Relaxed structures from a DFT study of these cases:
- an In vacancy with added 2 H near the interface of amorphous HfO2 on amorphous In3GaZn2O8
- an In vacancy near the interface of amorphous HfO2 on amorphous In3GaZn2O8

They can include metastable forms and reference structures, such as a clean host or a free molecule. Learned potentials proposed many of the starting structures, and made any amorphous part.

A periodic cell (Ga10H2Hf40In29O160Zn20, charge -1), relaxed in r2SCAN:
261
Lattice="11 0 0 0 11 0 0 0 26.6804" pbc="T T T"
O 4.341 5.749 0.324
In 1.718 9.258 0.261
O 5.065 0.015 0.504
Ga 0.828 4.09 0.748
O 3.468 8.269 0.716
O 10.496 5.401 0.912
In 9.611 1.842 0.96
Zn 5.078 1.877 1.096
O 0.393 7.792 1.124
O 7 5.296 1.425
Zn 6.89 7.381 1.418
O 7.4 9.675 1.481
O 8.837 7.345 1.569
In 9.592 9.396 1.792
O 0.58 2.616 1.916
O 0.681 10.229 1.881
In 1.877 0.964 1.981
O 1.932 5.063 1.977
In 4.861 9.513 1.952
In 3.646 6.511 2.106
Zn 7.215 0.415 2.336
In 8.877 5.263 2.346
O 3.572 2.161 2.424
Ga 0.72 6.462 2.408
O 9.224 0.412 2.488
O 6.436 2.275 2.519
Zn 5.934 4.116 2.474
O 5.375 7.612 2.748
O 9.139 3.197 2.757
O 3.117 10.414 2.909
Zn 3.024 3.804 3.297
O 2.102 7.361 3.278
O 4.594 5.024 3.451
O 5.764 10.703 3.551
O 10.491 5.931 3.666
In 1.504 9.267 3.676
Zn 4.22 0.847 3.849
O 10.237 9.084 3.87
Zn 7.761 2.447 3.998
In 10.993 3.36 3.999
O 7.864 5.606 4.231
O 0.683 1.251 4.26
In 9.925 0.114 4.535
In 5.749 6.584 4.659
In 9.227 7.369 4.683
O 1.849 3.962 4.778
O 7.272 8.098 4.849
O 7.985 0.686 4.954
In 6.625 9.937 5.34
O 3.481 1.329 5.504
O 9.738 3.599 5.618
O 3.805 6.909 5.63
O 7.006 3.083 5.697
O 1.819 9.363 5.717
Ga 8.035 4.646 5.863
In 1.524 1.081 6.241
In 2.609 5.247 6.251
O 4.721 9.694 6.305
O 6.294 5.522 6.359
O 10.627 0.022 6.527
Ga 3.313 8.476 6.462
O 9.886 7.952 6.551
Ga 4.235 0.382 6.922
Zn 5.472 3.556 6.926
In 7.6 1.423 6.99
Zn 0.335 9.156 7.014
O 7.427 10.351 7.225
O 8.819 5.315 7.41
O 0.962 5.504 7.432
O 5.538 1.532 7.451
In 10.539 3.949 7.648
O 3.829 4.256 7.551
O 2.714 0.236 7.913
O 0.858 2.236 7.923
Ga 9.087 7.061 7.92
O 9.069 2.304 8.101
O 2.726 8.085 8.146
Zn 6.246 6.086 8.155
In 10.314 0.562 8.588
O 7.483 7.588 8.705
O 6.356 4.006 8.776
Zn 1.415 6.79 8.913
O 0.489 9.765 8.872
In 7.002 9.7 9.137
O 10.351 7.004 9.249
Zn 2.204 1.759 9.278
Zn 5.386 1.268 9.476
H 1.809 4.534 9.615
In 4.378 4.489 9.645
O 4.908 10.327 9.641
O 7.261 1.159 9.727
In 2.676 9.572 9.667
O 9.041 10.034 9.747
In 8.014 3.348 9.777
O 10.038 4.234 9.803
O 5.253 6.367 9.792
O 3.973 2.445 9.893
O 2.318 5.284 9.962
Ga 10.499 8.781 10.253
O 10.415 1.22 10.537
O 1.274 7.959 10.615
O 2.326 0.379 10.737
Ga 9.775 5.923 10.774
In 6.91 7.068 10.907
O 7.97 5.289 11.163
O 6.628 9.093 11.206
In 8.525 0.558 11.272
O 1.658 2.945 11.26
O 9.141 7.67 11.31
In 10.605 3.044 11.625
Ga 5.057 10.03 11.612
Zn 0.754 0.375 11.829
O 8.479 2.707 11.801
O 3.505 9.011 11.762
In 3.52 1.896 11.915
O 4.054 4.167 12.006
In 2.032 4.847 12.093
O 10.879 9.66 12.059
O 5.39 0.845 12.234
O 10.866 5.249 12.165
H 4.522 7.405 12.197
O 5.274 6.913 12.623
In 1.561 8.325 12.667
Zn 8.085 4.285 12.912
In 9.214 8.773 13.089
O 8.106 10.686 13.07
O 10.823 1.495 13.165
Ga 4.906 5.164 13.248
O 2.333 6.464 13.429
O 2.63 1.006 13.6
O 5.236 9.855 13.74
O 6.391 4.252 13.757
O 10.797 7.558 13.862
O 1.232 3.921 13.961
O 7.778 7.682 14.061
Zn 5.969 8.11 14.122
Hf 6.374 0.435 14.197
Zn 3.385 10.358 14.331
O 9.26 4.662 14.408
Hf 0.09 5.669 14.38
Zn 9.783 0.714 14.674
Hf 1.189 2.05 14.683
O 2.267 8.769 14.728
O 4.313 5.317 15.001
O 5.24 1.977 15.066
O 8.08 0.478 15.401
Hf 3.122 6.992 15.404
O 0.482 10.957 15.398
Zn 8.346 6.73 15.573
O 10.438 2.433 15.682
Hf 5.849 3.943 15.74
O 4.902 7.981 15.73
O 1.535 5.864 15.961
O 2.476 2.417 16.226
O 5.866 10.809 16.196
O 10.054 6.005 16.265
O 3.131 10.764 16.301
O 7.516 2.859 16.355
Hf 9.297 3.91 16.399
O 6.952 5.508 16.374
Hf 1.387 9.764 16.65
Hf 4.353 1.268 16.821
O 7.647 7.988 17.044
Hf 5.814 8.983 17.229
Hf 7.79 0.964 17.315
O 4.697 3.451 17.323
O 2.524 7.849 17.352
O 10.814 8.33 17.389
O 0.126 4.131 17.618
Hf 0.647 6.462 17.706
O 9.478 10.718 17.658
Hf 2.006 3.352 17.906
O 8.63 4.682 18.199
O 5.944 1.32 18.311
O 9.232 2.1 18.274
Hf 7.083 6.054 18.341
Hf 9.046 8.845 18.329
O 5.319 7.429 18.46
O 7.23 10.067 18.543
O 1.3 10.696 18.475
O 4.49 9.934 18.558
O 3.369 1.935 18.671
O 2.191 5.19 18.766
O 0.897 2.157 19.127
Hf 10.487 0.586 19.228
Hf 5.236 3.038 19.427
Hf 10.033 3.698 19.434
O 5.985 4.853 19.351
Hf 3.587 8.172 19.353
O 10.672 5.887 19.526
O 8.355 7.22 19.488
O 1.462 7.73 19.754
O 10.009 9.517 20.002
Hf 2.506 0.693 20.066
Hf 5.915 10.747 20.054
O 6.816 2.459 20.505
O 4.512 1.071 20.726
O 9.824 1.956 20.716
O 8.697 4.527 20.73
Hf 1.519 5.791 20.663
O 3.615 6.629 20.679
O 2.723 9.719 20.731
O 5.117 9.093 20.948
O 0.647 0.203 21.005
O 4.281 3.722 21.135
O 0.471 4.01 21.054
Hf 9.289 6.369 21.143
Hf 0.702 9.097 21.195
O 7.351 10.715 21.404
O 2.297 1.948 21.704
O 0.09 6.996 21.904
Hf 7.48 3.5 21.994
Hf 0.317 2.159 22.079
O 8.022 7.635 22.093
Hf 4.394 5.516 22.213
O 6.407 5.223 22.386
Hf 4.139 2.172 22.641
O 2.256 5.649 22.552
Hf 3.91 9.153 22.585
Hf 8.203 9.549 22.666
O 1.96 8.579 22.824
O 10.218 9.42 22.799
O 4.179 0.055 23.113
O 8.852 5.385 23.086
O 6.18 2.378 23.253
O 8.889 2.63 23.277
O 4.804 7.383 23.286
O 4.033 4.074 23.624
O 0.603 0.684 23.728
O 0.428 3.262 23.819
Hf 7.252 6.607 23.804
Hf 1.342 6.887 23.83
O 7.269 8.669 24.269
O 8.613 10.938 24.253
Hf 9.719 4.219 24.543
O 3.205 1.861 24.556
Hf 7.52 1.719 24.675
Hf 10.501 10.265 24.694
O 6.127 0.203 24.913
O 10.925 5.92 24.911
O 3.745 9.218 24.858
O 5.755 5.801 25.001
O 2.795 6.321 25.058
O 0.576 8.518 25.241
Hf 4.119 0.14 25.255
Hf 1.166 1.909 25.271
O 8.04 3.523 25.493
O 8.395 6.281 25.492
Hf 3.857 4.32 25.596
Hf 4.482 7.393 25.587
Hf 7.269 9.914 26.084
O 10.834 0.584 26.202
O 10.592 3.136 26.204
O 9.277 9.165 26.221
O 2.163 3.522 26.285
Zn 6.749 4.689 26.305
O 5.286 3.145 26.352
Hf 10.018 7.124 26.358
O 2.378 0.324 26.503
O 7.926 0.976 26.631
O 6.037 8.299 26.561

A periodic cell (Ga10H2Hf40In29O160Zn20, charge -1), relaxed in r2SCAN:
261
Lattice="11 0 0 0 11 0 0 0 26.6804" pbc="T T T"
O 4.332 5.74 0.327
In 1.708 9.252 0.253
O 5.048 0.012 0.503
Ga 0.823 4.087 0.743
O 3.453 8.258 0.717
O 10.491 5.398 0.919
In 9.604 1.841 0.957
Zn 5.053 1.873 1.081
O 0.379 7.794 1.129
O 6.992 5.294 1.423
Zn 6.883 7.379 1.409
O 7.388 9.66 1.472
O 8.828 7.337 1.58
In 9.573 9.392 1.79
O 0.557 2.619 1.912
In 4.851 9.501 1.94
O 0.658 10.236 1.867
In 1.861 0.968 1.959
O 1.921 5.053 1.987
In 3.633 6.503 2.108
Zn 7.194 0.422 2.281
In 8.863 5.257 2.348
O 3.549 2.169 2.403
Zn 5.907 4.107 2.435
Ga 0.707 6.455 2.403
O 9.2 0.411 2.483
O 6.405 2.268 2.525
O 5.366 7.602 2.741
O 9.112 3.191 2.776
O 3.102 10.416 2.885
Zn 3.008 3.796 3.31
O 2.087 7.357 3.276
O 4.585 5.008 3.444
O 5.758 10.702 3.529
In 1.481 9.27 3.639
O 10.486 5.916 3.669
Zn 4.216 0.85 3.805
O 10.219 9.09 3.873
Zn 7.716 2.433 4.009
In 10.969 3.389 3.994
O 0.652 1.28 4.249
O 7.867 5.598 4.247
In 9.905 0.131 4.52
In 5.763 6.56 4.638
In 9.218 7.365 4.68
O 1.836 3.94 4.801
O 7.263 8.093 4.832
O 7.968 0.687 4.978
In 6.619 9.935 5.316
O 3.454 1.361 5.448
O 9.751 3.633 5.646
O 3.812 6.884 5.587
O 7.017 3.075 5.73
O 1.803 9.368 5.674
Ga 8.042 4.643 5.888
In 1.499 1.175 6.216
O 4.689 9.709 6.248
In 2.61 5.246 6.253
O 6.294 5.517 6.36
Ga 3.301 8.463 6.366
O 10.623 0.062 6.511
O 9.877 7.938 6.552
Ga 4.209 0.405 6.839
Zn 5.471 3.561 6.926
Zn 0.304 9.177 6.942
In 7.571 1.397 7.039
O 7.389 10.316 7.218
O 5.502 1.518 7.446
O 0.977 5.531 7.443
O 8.807 5.324 7.455
O 3.811 4.226 7.55
In 10.552 3.983 7.654
O 2.71 0.31 7.879
O 0.848 2.265 7.936
Ga 9.116 7.073 7.96
O 9.039 2.321 8.13
Zn 6.257 6.124 8.136
O 2.722 8.085 8.053
In 10.311 0.585 8.57
O 7.508 7.588 8.735
O 6.342 3.987 8.774
O 0.484 9.782 8.803
Zn 1.457 6.83 8.924
In 7.042 9.694 9.157
O 10.415 7.055 9.278
Zn 2.161 1.868 9.353
In 2.618 9.695 9.406
Zn 5.326 1.199 9.46
In 4.375 4.489 9.638
H 1.783 4.595 9.647
O 7.197 0.975 9.653
In 8.043 3.466 9.745
O 5.225 6.373 9.726
O 9.094 10.045 9.745
O 10.076 4.289 9.796
O 4.77 10.26 9.759
O 3.98 2.434 9.914
O 2.325 5.326 9.984
Ga 10.537 8.819 10.26
O 10.428 1.256 10.513
O 1.429 8.118 10.608
O 2.295 0.353 10.752
Ga 9.782 5.971 10.801
In 6.798 7.04 10.97
O 7.992 5.309 11.15
In 8.511 0.603 11.229
O 1.678 2.962 11.213
O 6.651 9.111 11.198
O 9.171 7.702 11.326
In 10.62 3.085 11.61
O 8.472 2.73 11.709
Ga 5.146 10.075 11.692
H 2.854 10.312 11.735
Zn 0.704 0.415 11.834
In 3.588 1.978 11.969
O 4.089 4.171 12.015
In 2.08 4.858 12.117
O 10.883 9.676 12.075
O 10.899 5.267 12.158
O 3.322 9.563 12.219
O 5.433 0.891 12.258
O 5.538 6.802 12.659
In 1.471 8.3 12.731
Zn 8.079 4.269 12.9
In 9.19 8.822 13.089
O 8.147 10.778 13.052
O 10.813 1.548 13.15
Ga 5.04 5.169 13.225
O 2.304 6.474 13.447
O 2.642 1.06 13.588
O 5.351 9.844 13.742
O 6.405 4.056 13.752
O 1.249 3.918 13.942
O 10.761 7.54 13.866
Zn 5.952 8.013 14.083
Hf 6.415 0.443 14.237
O 7.827 7.918 14.26
Zn 3.4 10.328 14.274
O 9.265 4.66 14.384
Hf 0.098 5.655 14.387
Zn 9.78 0.734 14.652
Hf 1.199 2.05 14.69
O 2.23 8.736 14.78
O 4.351 5.299 14.974
O 5.215 1.943 15.093
O 8.111 0.432 15.426
Hf 3.138 6.961 15.403
O 0.489 10.967 15.37
Zn 8.381 6.751 15.59
O 10.43 2.444 15.669
Hf 5.842 3.913 15.735
O 4.896 7.978 15.725
O 1.548 5.835 15.971
O 2.466 2.405 16.238
O 5.891 10.803 16.225
O 6.998 5.464 16.348
O 10.064 5.981 16.267
O 3.139 10.745 16.257
O 7.514 2.818 16.36
Hf 9.275 3.903 16.396
Hf 1.39 9.752 16.618
Hf 4.354 1.235 16.837
O 7.636 7.938 17.103
Hf 5.821 8.959 17.221
Hf 7.795 0.934 17.331
O 4.699 3.425 17.33
O 2.531 7.82 17.369
O 10.816 8.311 17.385
O 0.123 4.109 17.625
Hf 0.656 6.448 17.711
O 9.491 10.691 17.666
Hf 2.003 3.337 17.918
O 8.629 4.657 18.209
O 5.949 1.301 18.332
O 9.237 2.073 18.284
Hf 7.091 6.036 18.329
Hf 9.051 8.823 18.34
O 5.309 7.408 18.453
O 1.314 10.681 18.464
O 4.49 9.919 18.55
O 7.241 10.048 18.551
O 3.369 1.918 18.678
O 2.192 5.175 18.776
O 0.899 2.138 19.137
Hf 10.497 0.563 19.228
O 5.982 4.842 19.343
Hf 3.577 8.151 19.33
Hf 5.237 3.027 19.426
Hf 10.034 3.674 19.436
O 10.672 5.868 19.531
O 8.354 7.19 19.501
O 1.45 7.711 19.756
O 10.009 9.493 20.014
Hf 2.512 0.668 20.064
Hf 5.921 10.733 20.053
O 6.814 2.456 20.515
O 4.515 1.054 20.733
O 9.829 1.93 20.722
O 8.707 4.503 20.743
Hf 1.514 5.775 20.665
O 3.608 6.623 20.682
O 2.728 9.693 20.729
O 0.656 0.178 21.006
O 5.132 9.085 20.956
O 4.276 3.71 21.134
O 0.475 3.991 21.057
Hf 9.286 6.35 21.146
Hf 0.704 9.077 21.197
O 7.361 10.715 21.403
O 2.3 1.928 21.703
O 0.086 6.98 21.913
Hf 7.474 3.495 22.001
Hf 0.324 2.14 22.073
O 8.023 7.625 22.098
Hf 4.388 5.504 22.206
O 6.399 5.219 22.382
Hf 4.138 2.16 22.637
O 2.252 5.636 22.556
Hf 3.91 9.139 22.575
Hf 8.201 9.541 22.662
O 1.957 8.564 22.827
O 10.214 9.412 22.805
O 4.174 0.04 23.114
O 8.836 5.374 23.098
O 6.174 2.372 23.264
O 8.878 2.617 23.286
O 4.8 7.371 23.291
O 4.028 4.063 23.621
O 0.603 0.671 23.729
O 0.424 3.248 23.815
Hf 7.239 6.604 23.801
Hf 1.333 6.875 23.828
O 7.257 8.665 24.265
O 8.602 10.928 24.262
Hf 9.717 4.202 24.537
O 3.202 1.852 24.555
Hf 7.51 1.714 24.681
Hf 10.494 10.258 24.693
O 6.118 0.197 24.916
O 10.913 5.911 24.913
O 3.73 9.205 24.862
O 5.743 5.789 25.001
O 2.784 6.306 25.062
Hf 4.11 0.127 25.248
O 0.565 8.507 25.242
Hf 1.161 1.902 25.267
O 8.044 3.513 25.506
O 8.376 6.29 25.502
Hf 3.855 4.312 25.591
Hf 4.468 7.382 25.584
Hf 7.261 9.9 26.072
O 10.821 0.585 26.199
O 10.591 3.135 26.202
O 9.27 9.157 26.222
O 2.162 3.511 26.288
Zn 6.754 4.694 26.297
O 5.289 3.145 26.352
Hf 10.008 7.116 26.357
O 2.365 0.316 26.496
O 7.909 0.969 26.646
O 6.022 8.294 26.555

A periodic cell (Ga10H2Hf40In29O160Zn20, charge -1), relaxed in r2SCAN:
261
Lattice="11 0 0 0 11 0 0 0 26.6804" pbc="T T T"
O 4.347 5.731 0.324
In 1.718 9.244 0.25
O 5.064 10.996 0.494
Ga 0.826 4.081 0.733
O 3.462 8.249 0.716
O 10.494 5.39 0.909
In 9.61 1.831 0.952
Zn 5.067 1.859 1.071
O 0.393 7.785 1.123
O 7 5.286 1.42
Zn 6.893 7.368 1.4
O 7.395 9.654 1.471
O 8.838 7.335 1.567
In 9.582 9.389 1.787
O 0.565 2.61 1.9
In 4.863 9.494 1.939
O 0.668 10.225 1.865
In 1.865 0.958 1.959
O 1.933 5.056 1.957
In 3.644 6.498 2.102
Zn 7.203 0.406 2.29
In 8.873 5.26 2.34
O 3.561 2.15 2.389
Zn 5.917 4.101 2.44
Ga 0.718 6.447 2.396
O 9.21 0.408 2.486
O 6.417 2.26 2.506
O 5.38 7.595 2.735
O 9.12 3.19 2.762
O 3.112 10.402 2.876
Zn 3.016 3.783 3.267
O 2.096 7.34 3.284
O 4.588 5.003 3.439
O 5.764 10.694 3.534
In 1.495 9.258 3.64
O 10.496 5.921 3.66
Zn 4.215 0.834 3.807
O 10.232 9.086 3.864
Zn 7.736 2.409 3.978
In 10.958 3.371 3.982
O 0.662 1.28 4.249
O 7.887 5.613 4.227
In 9.925 0.118 4.529
In 5.774 6.569 4.631
O 1.821 3.947 4.731
In 9.234 7.368 4.682
O 7.276 8.098 4.846
O 7.982 0.673 4.972
In 6.626 9.938 5.329
O 3.459 1.357 5.444
O 3.822 6.918 5.572
O 7.047 3.072 5.678
O 9.775 3.654 5.655
O 1.827 9.387 5.668
Ga 8.076 4.644 5.857
In 2.533 5.318 6.129
In 1.508 1.21 6.231
O 6.308 5.497 6.322
O 4.704 9.728 6.277
Ga 3.317 8.482 6.383
O 10.646 0.078 6.516
O 9.909 7.976 6.536
Zn 5.482 3.57 6.803
Ga 4.212 0.426 6.853
In 7.571 1.421 7.02
Zn 0.351 9.189 6.957
O 7.39 10.348 7.231
O 3.752 4.157 7.3
O 5.502 1.55 7.448
O 8.804 5.368 7.43
O 0.962 5.585 7.393
In 10.565 4.024 7.688
O 2.716 0.363 7.9
Ga 9.171 7.107 7.947
O 0.843 2.296 7.951
O 9.034 2.333 8.115
Zn 6.433 6.086 8.115
O 2.684 8.108 8.05
In 10.305 0.61 8.569
O 6.314 4.001 8.695
O 7.563 7.625 8.717
O 0.465 9.812 8.815
Zn 1.52 6.733 9.001
In 7.03 9.713 9.155
In 4.216 4.641 9.273
O 10.44 7.045 9.287
Zn 2.138 2.031 9.401
In 2.599 9.727 9.389
Zn 5.302 1.297 9.469
O 5.282 6.394 9.628
O 7.183 1.07 9.69
In 7.974 3.417 9.745
O 9.999 4.28 9.797
O 9.073 10.071 9.76
O 4.764 10.336 9.756
O 4.013 2.596 10.012
O 2.477 5.423 10.048
Ga 10.531 8.82 10.258
O 10.411 1.274 10.518
O 1.411 8.163 10.618
O 2.273 0.372 10.755
Ga 9.741 5.964 10.782
In 6.772 7.04 10.948
In 8.502 0.611 11.245
O 7.943 5.307 11.157
O 6.618 9.108 11.18
O 1.667 2.928 11.266
O 9.145 7.7 11.31
In 10.594 3.096 11.618
H 4.637 3.88 11.556
O 8.445 2.735 11.737
Ga 5.131 10.085 11.677
H 2.826 10.261 11.733
Zn 0.658 0.403 11.834
In 3.464 1.819 11.977
In 2.043 4.91 11.969
O 10.867 5.265 12.141
O 10.855 9.672 12.091
O 3.323 9.538 12.209
O 5.386 0.897 12.27
O 4.088 4.047 12.338
O 5.464 6.84 12.637
In 1.464 8.275 12.73
Zn 8.081 4.29 12.906
In 9.177 8.802 13.083
O 8.104 10.756 13.05
O 10.784 1.543 13.161
Ga 5.061 5.278 13.39
O 2.305 6.437 13.447
O 2.587 0.981 13.642
O 5.331 9.85 13.74
O 6.422 4.133 13.808
O 1.253 3.912 13.902
O 10.754 7.521 13.856
Zn 5.948 8.044 14.075
Hf 6.402 0.44 14.242
O 7.812 7.858 14.225
Zn 3.394 10.286 14.305
O 9.279 4.644 14.386
Hf 0.114 5.634 14.371
Zn 9.776 0.724 14.67
Hf 1.178 2.072 14.686
O 2.203 8.725 14.785
O 5.22 1.948 15.108
O 4.345 5.312 15.085
O 8.1 0.432 15.431
Hf 3.114 6.972 15.435
O 0.46 10.955 15.398
Zn 8.387 6.744 15.593
O 10.428 2.441 15.684
O 4.886 7.99 15.716
Hf 5.855 3.889 15.785
O 1.542 5.814 15.975
O 2.459 2.396 16.235
O 5.878 10.791 16.221
O 10.067 5.974 16.265
O 3.128 10.723 16.281
O 7.518 2.811 16.384
Hf 9.28 3.909 16.403
O 7.014 5.453 16.366
Hf 1.364 9.75 16.631
Hf 4.34 1.216 16.842
O 7.64 7.936 17.096
Hf 5.819 8.949 17.222
Hf 7.796 0.923 17.342
O 4.68 3.415 17.353
O 2.526 7.803 17.374
O 10.812 8.298 17.394
O 0.124 4.102 17.629
Hf 0.648 6.428 17.713
O 9.491 10.681 17.673
Hf 2.008 3.325 17.92
O 8.638 4.653 18.218
O 5.943 1.288 18.332
O 9.234 2.06 18.298
Hf 7.094 6.029 18.34
Hf 9.049 8.814 18.347
O 5.31 7.395 18.451
O 1.304 10.671 18.479
O 4.492 9.906 18.553
O 7.238 10.04 18.552
O 3.361 1.893 18.678
O 2.191 5.163 18.779
O 0.895 2.132 19.142
Hf 10.493 0.555 19.24
O 5.989 4.824 19.342
Hf 3.581 8.141 19.339
Hf 5.235 3.01 19.435
Hf 10.039 3.664 19.442
O 10.675 5.861 19.537
O 8.356 7.184 19.505
O 1.457 7.704 19.764
O 10.006 9.484 20.022
Hf 2.508 0.658 20.073
Hf 5.918 10.722 20.055
O 6.818 2.441 20.514
O 4.516 1.047 20.733
O 9.828 1.924 20.733
O 8.71 4.496 20.745
Hf 1.519 5.767 20.668
O 3.615 6.609 20.682
O 2.73 9.686 20.733
O 0.654 0.171 21.015
O 5.129 9.07 20.953
O 4.276 3.702 21.136
O 0.476 3.985 21.063
Hf 9.292 6.341 21.152
Hf 0.706 9.068 21.202
O 7.36 10.703 21.401
O 2.302 1.921 21.707
O 0.091 6.971 21.917
Hf 7.478 3.483 21.998
Hf 0.325 2.134 22.079
O 8.027 7.618 22.097
Hf 4.395 5.496 22.21
O 6.406 5.209 22.38
Hf 4.141 2.151 22.64
O 2.259 5.628 22.558
Hf 3.913 9.129 22.578
Hf 8.206 9.534 22.661
O 1.962 8.556 22.829
O 10.219 9.401 22.807
O 4.179 0.03 23.111
O 8.845 5.369 23.097
O 6.178 2.364 23.261
O 8.884 2.612 23.285
O 4.804 7.363 23.29
O 4.033 4.054 23.622
O 0.606 0.664 23.73
O 0.429 3.243 23.817
Hf 7.247 6.596 23.801
Hf 1.34 6.866 23.83
O 7.263 8.659 24.263
O 8.609 10.923 24.257
Hf 9.721 4.197 24.539
O 3.206 1.84 24.552
Hf 7.515 1.708 24.679
Hf 10.498 10.25 24.694
O 6.124 0.189 24.909
O 10.92 5.902 24.912
O 3.736 9.195 24.86
O 5.751 5.781 24.996
O 2.791 6.298 25.064
Hf 4.116 0.118 25.246
O 0.571 8.5 25.241
Hf 1.167 1.892 25.268
O 8.048 3.507 25.504
O 8.384 6.284 25.498
Hf 3.86 4.305 25.591
Hf 4.477 7.373 25.582
Hf 7.265 9.896 26.071
O 10.829 0.575 26.201
O 10.593 3.125 26.197
O 9.276 9.154 26.219
O 5.295 3.133 26.343
O 2.167 3.502 26.282
Zn 6.755 4.683 26.296
Hf 10.016 7.113 26.354
O 2.374 0.306 26.494
O 7.916 0.96 26.639
O 6.031 8.286 26.552
